Relaxed structures: Ni(111) on BeAl2O4(100) (olivine structure)

The metal film is strained to fit the substrate, and the learned potential PET-MAD placed it. DFT then relaxed the substrate's upper half and the film's two nearest planes, with the rest of the film rigid.

The substrate's slab alone (24 Al, 12 Be and 48 O atoms), relaxed in r2SCAN+rVV10:
84
Lattice="0 4.4155 0 -16.3919 0 0 0 0 27.0733" pbc="T T F"
O -13.579 3.331 5.5
O -11.011 3.33 5.5
O -8.115 3.331 5.5
O -5.548 3.33 5.5
O -2.651 3.331 5.5
O -0.084 3.33 5.5
Al -15.027 4.145 5.519
Al -9.563 4.145 5.519
Al -4.099 4.145 5.519
Be -12.295 4.084 6.069
Be -6.831 4.084 6.069
Be -1.367 4.084 6.069
O -12.295 1.17 6.333
O -6.831 1.17 6.333
O -1.367 1.17 6.333
O -15.027 1.15 6.449
O -9.563 1.15 6.449
O -4.099 1.15 6.449
Al -13.592 2.179 7.04
Al -10.998 2.179 7.04
Al -8.128 2.179 7.04
Al -5.534 2.179 7.04
Al -2.664 2.179 7.04
Al -0.07 2.179 7.04
O -12.295 3.322 7.7
O -6.831 3.322 7.7
O -1.367 3.322 7.7
O -15.027 3.178 7.851
O -9.563 3.178 7.851
O -4.099 3.178 7.851
Be -15.027 0.302 8.078
Be -9.563 0.302 8.078
Be -4.099 0.302 8.078
O -16.296 1.089 8.639
O -13.757 1.089 8.639
O -10.833 1.089 8.639
O -8.293 1.089 8.639
O -5.369 1.089 8.639
O -2.829 1.089 8.639
Al -12.294 0.024 9.202
Al -6.83 0.024 9.202
Al -1.366 0.024 9.202
Al -15.026 2.226 9.655
Al -9.563 2.226 9.655
Al -4.099 2.226 9.655
O -13.565 3.295 10.2
O -11.025 3.295 10.2
O -8.101 3.295 10.2
O -5.561 3.295 10.2
O -2.637 3.295 10.2
O -0.097 3.295 10.2
Be -12.295 2.507 10.757
Be -6.831 2.507 10.757
Be -1.367 2.507 10.757
O -12.295 0.968 10.988
O -6.831 0.968 10.988
O -1.367 0.968 10.988
O -15.027 1.109 11.143
O -9.563 1.109 11.143
O -4.099 1.109 11.143
Al -16.325 4.383 11.8
Al -13.729 4.383 11.8
Al -10.861 4.383 11.8
Al -8.265 4.383 11.8
Al -5.397 4.383 11.8
Al -2.801 4.383 11.8
O -12.295 3.355 12.393
O -6.831 3.355 12.393
O -1.367 3.355 12.393
O -15.027 3.373 12.506
O -9.563 3.373 12.506
O -4.099 3.373 12.506
Be -15.027 1.873 12.776
Be -9.563 1.873 12.776
Be -4.099 1.873 12.776
O -16.311 1.119 13.341
O -13.743 1.119 13.341
O -10.847 1.119 13.341
O -8.279 1.119 13.341
O -5.383 1.119 13.341
O -2.815 1.119 13.341
Al -12.295 1.933 13.319
Al -6.831 1.933 13.319
Al -1.367 1.933 13.319

The strained film alone (56 Ni atoms), relaxed in r2SCAN+rVV10:
56
Lattice="0 4.4155 0 -16.3919 0 0 0 0 27.0733" pbc="T T F"
Ni -15.9 0.975 15.631
Ni -13.558 0.975 15.631
Ni -11.216 0.975 15.631
Ni -8.875 0.975 15.631
Ni -6.533 0.975 15.631
Ni -4.191 0.975 15.631
Ni -1.85 0.975 15.631
Ni -14.729 3.183 15.631
Ni -12.387 3.183 15.631
Ni -10.046 3.183 15.631
Ni -7.704 3.183 15.631
Ni -5.362 3.183 15.631
Ni -3.021 3.183 15.631
Ni -0.679 3.183 15.631
Ni -14.729 0.183 17.615
Ni -12.387 0.183 17.615
Ni -10.046 0.183 17.615
Ni -7.704 0.183 17.615
Ni -5.362 0.183 17.615
Ni -3.021 0.183 17.615
Ni -0.679 0.183 17.615
Ni -15.9 2.391 17.615
Ni -13.558 2.391 17.615
Ni -11.217 2.391 17.615
Ni -8.875 2.391 17.615
Ni -6.533 2.391 17.615
Ni -4.192 2.391 17.615
Ni -1.85 2.391 17.615
Ni -14.73 1.604 19.608
Ni -12.388 1.604 19.608
Ni -10.046 1.604 19.608
Ni -7.705 1.604 19.608
Ni -5.363 1.604 19.608
Ni -3.021 1.604 19.608
Ni -0.68 1.604 19.608
Ni -15.901 3.811 19.608
Ni -13.559 3.811 19.608
Ni -11.217 3.811 19.608
Ni -8.876 3.811 19.608
Ni -6.534 3.811 19.608
Ni -4.192 3.811 19.608
Ni -1.85 3.811 19.608
Ni -15.901 0.868 21.609
Ni -13.559 0.868 21.609
Ni -11.217 0.868 21.609
Ni -8.876 0.868 21.609
Ni -6.534 0.868 21.609
Ni -4.192 0.868 21.609
Ni -1.85 0.868 21.609
Ni -14.73 3.075 21.609
Ni -12.388 3.075 21.609
Ni -10.046 3.075 21.609
Ni -7.705 3.075 21.609
Ni -5.363 3.075 21.609
Ni -3.021 3.075 21.609
Ni -0.68 3.075 21.609
